Relaxed structures: SrO2

A uniaxial stress strained SrO2 along [100]. Positive strain is tensile. The atoms and the rest of the lattice relaxed, so that the only stress is the imposed one.

SrO2 (Cmcm), relaxed in GAM (VASP):
{"group": "Cmcm", "cell": {"a": 5.12, "b": 8.449, "c": 4.995}, "sites": [["O", "8g", 0.1456, 0.1336, 0.25], ["Sr", "4c", 0, 0.1587, 0.75]]}

SrO2 (Cmcm), relaxed in r2SCAN+D4 (our DFT code):
{"group": "Cmcm", "cell": {"a": 5.092, "b": 8.306, "c": 4.885}, "sites": [["O", "8g", 0.1469, 0.1327, 0.25], ["Sr", "4c", 0, 0.159, 0.75]]}

SrO2 (Cmcm), -1% uniaxial strain along [100], relaxed in r2SCAN (our DFT code):
{"group": "Cmcm", "cell": {"a": 5.098, "b": 8.332, "c": 4.894}, "sites": [["O", "8g", 0.1468, 0.1328, 0.25], ["Sr", "4c", 0, 0.1586, 0.75]]}

SrO2 (Cmcm), -1% uniaxial strain along [100], relaxed in PBEsol (VASP):
{"group": "Cmcm", "cell": {"a": 5.092, "b": 8.262, "c": 4.874}, "sites": [["O", "8g", 0.1468, 0.1327, 0.25], ["Sr", "4c", 0, 0.1596, 0.75]]}

SrO2 (Cmcm), -1% uniaxial strain along [100], relaxed in GAM (VASP):
{"group": "Cmcm", "cell": {"a": 5.07, "b": 8.504, "c": 4.995}, "sites": [["O", "8g", 0.147, 0.1332, 0.25], ["Sr", "4c", 0, 0.1573, 0.75]]}

SrO2 (Cmcm), -1% uniaxial strain along [100], relaxed in r2SCAN+D4 (our DFT code):
{"group": "Cmcm", "cell": {"a": 5.036, "b": 8.37, "c": 4.886}, "sites": [["O", "8g", 0.1486, 0.1323, 0.25], ["Sr", "4c", 0, 0.1573, 0.75]]}

SrO2 (Cmcm), -2% uniaxial strain along [100], relaxed in r2SCAN (our DFT code):
{"group": "Cmcm", "cell": {"a": 5.047, "b": 8.39, "c": 4.895}, "sites": [["O", "8g", 0.1484, 0.1324, 0.25], ["Sr", "4c", 0, 0.1571, 0.75]]}

SrO2 (Cmcm), -2% uniaxial strain along [100], relaxed in PBEsol (VASP):
{"group": "Cmcm", "cell": {"a": 5.041, "b": 8.32, "c": 4.875}, "sites": [["O", "8g", 0.1483, 0.1323, 0.25], ["Sr", "4c", 0, 0.1581, 0.75]]}

SrO2 (Cmcm), -2% uniaxial strain along [100], relaxed in GAM (VASP):
{"group": "Cmcm", "cell": {"a": 5.018, "b": 8.558, "c": 4.995}, "sites": [["O", "8g", 0.1486, 0.1328, 0.25], ["Sr", "4c", 0, 0.156, 0.75]]}

SrO2 (Cmcm), -2% uniaxial strain along [100], relaxed in r2SCAN+D4 (our DFT code):
{"group": "Cmcm", "cell": {"a": 4.985, "b": 8.427, "c": 4.886}, "sites": [["O", "8g", 0.1502, 0.1319, 0.25], ["Sr", "4c", 0, 0.1558, 0.75]]}

SrO2 (Cmcm), -3% uniaxial strain along [100], relaxed in r2SCAN (our DFT code):
{"group": "Cmcm", "cell": {"a": 4.995, "b": 8.446, "c": 4.896}, "sites": [["O", "8g", 0.1499, 0.132, 0.25], ["Sr", "4c", 0, 0.1557, 0.75]]}

SrO2 (Cmcm), -3% uniaxial strain along [100], relaxed in PBEsol (VASP):
{"group": "Cmcm", "cell": {"a": 4.989, "b": 8.377, "c": 4.876}, "sites": [["O", "8g", 0.1499, 0.1319, 0.25], ["Sr", "4c", 0, 0.1566, 0.75]]}

SrO2 (Cmcm), -3% uniaxial strain along [100], relaxed in GAM (VASP):
{"group": "Cmcm", "cell": {"a": 4.967, "b": 8.612, "c": 4.995}, "sites": [["O", "8g", 0.1501, 0.1324, 0.75], ["Sr", "4c", 0, 0.1546, 0.25]]}

SrO2 (Cmcm), -3% uniaxial strain along [100], relaxed in LDA (Quantum ESPRESSO):
{"group": "Cmcm", "cell": {"a": 5.047, "b": 8.08, "c": 4.804}, "sites": [["O", "8g", 0.1464, 0.133, 0.25], ["Sr", "4c", 0, 0.1619, 0.75]]}

SrO2 (Cmcm), -3% uniaxial strain along [100], relaxed in r2SCAN+D4 (our DFT code):
{"group": "Cmcm", "cell": {"a": 4.934, "b": 8.482, "c": 4.887}, "sites": [["O", "8g", 0.1518, 0.1315, 0.25], ["Sr", "4c", 0, 0.1544, 0.75]]}

SrO2 (Cmcm), -3% uniaxial strain along [100], other dimensions held, relaxed in r2SCAN (our DFT code):
{"group": "Cmcm", "cell": {"a": 4.995, "b": 8.273, "c": 4.893}, "sites": [["O", "8g", 0.1494, 0.1321, 0.25], ["Sr", "4c", 0, 0.1579, 0.75]]}

SrO2 (Cmcm), -3% uniaxial strain along [100], other dimensions held, relaxed in PBEsol (VASP):
{"group": "Cmcm", "cell": {"a": 4.989, "b": 8.203, "c": 4.873}, "sites": [["O", "8g", 0.1494, 0.132, 0.25], ["Sr", "4c", 0, 0.159, 0.75]]}

SrO2 (Cmcm), -3% uniaxial strain along [100], other dimensions held, relaxed in GAM (VASP):
{"group": "Cmcm", "cell": {"a": 4.967, "b": 8.449, "c": 4.995}, "sites": [["O", "8g", 0.1497, 0.1325, 0.25], ["Sr", "4c", 0, 0.1565, 0.75]]}

SrO2 (Cmcm), -3% uniaxial strain along [100], other dimensions held, relaxed in r2SCAN+D4 (our DFT code):
{"group": "Cmcm", "cell": {"a": 4.934, "b": 8.312, "c": 4.885}, "sites": [["O", "8g", 0.1513, 0.1316, 0.25], ["Sr", "4c", 0, 0.1565, 0.75]]}
